Relaxed structures from a DFT study of a free-standing (001) film of 4 cation layers cut from polar orthorhombic (Pca21) HfO2; polar axis c, in-plane lattice relaxed, with areas as cut, bare, faces named by its polarization as cut

They can include metastable forms, forms that only their symmetry keeps from distorting, and reference structures, such as a clean host or a free molecule. Many lattices were held, and may come from another functional. Learned potentials proposed many of the starting structures, and made any amorphous part.

A film (8 Hf and 16 O atoms), relaxed in r2SCAN+rVV10 with the lattice free:
24
Lattice="5.0428 -0.3155 0 -0.3287 5.0538 0 0 0 23.9" pbc="T T F"
O 2.438 1.104 7.001
O 4.787 3.469 7.001
Hf 3.613 2.286 8.039
Hf 0.927 4.971 8.043
O -0.059 1.297 8.839
O 2.243 3.591 8.839
O 2.44 1.023 9.682
O 4.786 3.549 9.682
Hf 1.092 2.444 10.351
Hf 3.449 4.813 10.709
O 4.856 1.243 11.567
O 2.373 3.328 11.567
O 2.538 0.801 12.333
O 4.692 3.769 12.333
Hf 3.615 2.286 13.191
Hf 0.929 4.97 13.549
O 4.953 1.022 14.218
O 2.278 3.55 14.218
O 2.409 1.063 15.06
O -0.221 3.824 15.061
Hf 1.094 2.444 15.857
Hf 3.451 4.813 15.861
O 4.954 0.942 16.899
O 2.278 3.63 16.899
